Relaxed structures: AgPbSeF

In AgPbSeF, every Pb atom was replaced by Ge or Cd. Each began in the structure of AgPbSeF, and the atoms and the lattice relaxed within its symmetry.

AgPbSeF (P4/nmm), relaxed in r2SCAN (VASP):
{"group": "P4/nmm", "origin": 2, "cell": {"a": 4.127, "c": 9.52}, "sites": [["Ag", "2a", 0.25, 0.75, 0], ["F", "2b", 0.25, 0.75, 0.5], ["Pb", "2c", 0.25, 0.25, 0.6568], ["Se", "2c", 0.25, 0.25, 0.1962]]}

AgPbSeF (P4/nmm), relaxed in PBEsol (Quantum ESPRESSO):
{"group": "P4/nmm", "origin": 2, "cell": {"a": 4.087, "c": 9.364}, "sites": [["Ag", "2a", 0.25, 0.75, 0], ["F", "2b", 0.25, 0.75, 0.5], ["Pb", "2c", 0.25, 0.25, 0.6604], ["Se", "2c", 0.25, 0.25, 0.1955]]}

AgPbSeF (P4/nmm), relaxed in TM (VASP):
{"group": "P4/nmm", "origin": 2, "cell": {"a": 4.13, "c": 9.178}, "sites": [["Ag", "2a", 0.25, 0.75, 0], ["F", "2b", 0.25, 0.75, 0.5], ["Pb", "2c", 0.25, 0.25, 0.662], ["Se", "2c", 0.25, 0.25, 0.199]]}

AgPbSeF (P4/nmm), relaxed in optB88-vdW (SIESTA):
{"group": "P4/nmm", "origin": 2, "cell": {"a": 4.174, "c": 9.601}, "sites": [["Ag", "2a", 0.25, 0.75, 0], ["F", "2b", 0.25, 0.75, 0.5], ["Pb", "2c", 0.25, 0.25, 0.6573], ["Se", "2c", 0.25, 0.25, 0.1996]]}

AgGeSeF (P4/nmm), unstable to distortion according to a learned potential, relaxed in PBEsol (Quantum ESPRESSO):
{"group": "P4/nmm", "origin": 2, "cell": {"a": 3.859, "c": 9.114}, "sites": [["Ag", "2a", 0.25, 0.75, 0], ["F", "2b", 0.25, 0.75, 0.5], ["Ge", "2c", 0.25, 0.25, 0.6511], ["Se", "2c", 0.25, 0.25, 0.2156]]}

AgGeSeF (P4/nmm), unstable to distortion according to a learned potential, relaxed in optB88-vdW (SIESTA):
{"group": "P4/nmm", "origin": 2, "cell": {"a": 3.946, "c": 9.422}, "sites": [["Ag", "2a", 0.25, 0.75, 0], ["F", "2b", 0.25, 0.75, 0.5], ["Ge", "2c", 0.25, 0.25, 0.6472], ["Se", "2c", 0.25, 0.25, 0.2172]]}

AgCdSeF (P4/nmm), unstable to distortion according to a learned potential, relaxed in r2SCAN (VASP):
{"group": "P4/nmm", "origin": 2, "cell": {"a": 3.909, "c": 9.287}, "sites": [["Ag", "2a", 0.25, 0.75, 0], ["Cd", "2c", 0.25, 0.25, 0.644], ["F", "2b", 0.25, 0.75, 0.5], ["Se", "2c", 0.25, 0.25, 0.2155]]}

AgCdSeF (P4/nmm), unstable to distortion according to a learned potential, relaxed in PBEsol (Quantum ESPRESSO):
{"group": "P4/nmm", "origin": 2, "cell": {"a": 3.878, "c": 9.123}, "sites": [["Ag", "2a", 0.25, 0.75, 0], ["Cd", "2c", 0.25, 0.25, 0.6474], ["F", "2b", 0.25, 0.75, 0.5], ["Se", "2c", 0.25, 0.25, 0.2154]]}

AgCdSeF (P4/nmm), unstable to distortion according to a learned potential, relaxed in TM (VASP):
{"group": "P4/nmm", "origin": 2, "cell": {"a": 3.899, "c": 9.038}, "sites": [["Ag", "2a", 0.25, 0.75, 0], ["Cd", "2c", 0.25, 0.25, 0.6496], ["F", "2b", 0.25, 0.75, 0.5], ["Se", "2c", 0.25, 0.25, 0.2179]]}

AgCdSeF (P4/nmm), unstable to distortion according to a learned potential, relaxed in optB88-vdW (SIESTA):
{"group": "P4/nmm", "origin": 2, "cell": {"a": 3.95, "c": 9.313}, "sites": [["Ag", "2a", 0.25, 0.75, 0], ["Cd", "2c", 0.25, 0.25, 0.6453], ["F", "2b", 0.25, 0.75, 0.5], ["Se", "2c", 0.25, 0.25, 0.2195]]}

AgCdSeF (P4/nmm), held on the lattice of AgPbSeF, relaxed in r2SCAN (VASP):
{"group": "P4/nmm", "origin": 2, "cell": {"a": 4.128, "c": 9.517}, "sites": [["Ag", "2a", 0.25, 0.75, 0], ["Cd", "2c", 0.25, 0.25, 0.6343], ["F", "2b", 0.25, 0.75, 0.5], ["Se", "2c", 0.25, 0.25, 0.207]]}

AgCdSeF (P4/nmm), held on the lattice of AgPbSeF, relaxed in PBEsol (Quantum ESPRESSO):
{"group": "P4/nmm", "origin": 2, "cell": {"a": 4.088, "c": 9.356}, "sites": [["Ag", "2a", 0.25, 0.75, 0], ["Cd", "2c", 0.25, 0.25, 0.6376], ["F", "2b", 0.25, 0.75, 0.5], ["Se", "2c", 0.25, 0.25, 0.205]]}

AgCdSeF (P4/nmm), held on the lattice of AgPbSeF, relaxed in TM (VASP):
{"group": "P4/nmm", "origin": 2, "cell": {"a": 4.13, "c": 9.173}, "sites": [["Ag", "2a", 0.25, 0.75, 0], ["Cd", "2c", 0.25, 0.25, 0.6395], ["F", "2b", 0.25, 0.75, 0.5], ["Se", "2c", 0.25, 0.25, 0.2104]]}

AgCdSeF (P4/nmm), held on the lattice of AgPbSeF, relaxed in optB88-vdW (SIESTA):
{"group": "P4/nmm", "origin": 2, "cell": {"a": 4.175, "c": 9.595}, "sites": [["Ag", "2a", 0.25, 0.75, 0], ["Cd", "2c", 0.25, 0.25, 0.6344], ["F", "2b", 0.25, 0.75, 0.5], ["Se", "2c", 0.25, 0.25, 0.21]]}
